Relaxed structures: Fm-3m HfN(100) on Fm-3m NbN(100)

1 cell of HfN(100) on 1 of NbN(100), with [01-1] along [011]; the film is strained by −2.4% and −2.4% in the plane and +0.9% along its normal. The learned potential PET-MAD placed the film on the substrate, for up to three pairs of terminations. DFT then relaxed up to 6 Å on each side of the interface, with the rest of the substrate held and the rest of the film rigid, and the same atoms of each slab alone.

The interface (6 Hf, 12 N and 6 Nb atoms), relaxed in r2SCAN+rVV10:
24
Lattice="3.1143 0 0 0 3.1143 0 0 0 38.4" pbc="T T F"
N 0.008 0.002 6.695
Nb 1.563 1.558 6.97
Nb 0.001 0.001 8.892
N 1.558 1.559 9.08
N 0 0 11.246
Nb 1.557 1.557 11.246
Nb 0.115 2.696 13.316
N 1.667 1.175 13.544
N 0.08 2.85 15.556
Nb 1.634 1.308 15.774
Nb 0.151 2.488 17.737
N 1.703 0.954 17.974
Hf 1.702 0.949 20.104
N 0.146 2.502 20.179
N 1.704 0.934 22.372
Hf 0.148 2.49 22.508
Hf 1.704 0.929 24.677
N 0.147 2.485 24.782
N 1.704 0.924 26.996
Hf 0.147 2.481 26.996
Hf 1.705 0.922 29.267
N 0.15 2.48 29.276
Hf 0.152 2.48 31.442
N 1.71 0.923 31.671

The strained slab of Fm-3m HfN(100) alone (6 Hf and 6 N atoms), relaxed in r2SCAN+rVV10:
12
Lattice="3.1143 0 0 0 3.1143 0 0 0 25.6" pbc="T T F"
N 0.023 2.837 7.042
Hf 1.58 1.28 7.252
N 1.58 1.28 9.359
Hf 0.023 2.837 9.456
Hf 1.581 1.28 11.594
N 0.023 2.837 11.736
N 1.581 1.28 13.933
Hf 0.023 2.837 13.933
Hf 1.582 1.279 16.203
N 0.026 2.836 16.212
Hf 0.028 2.837 18.378
N 1.586 1.28 18.607
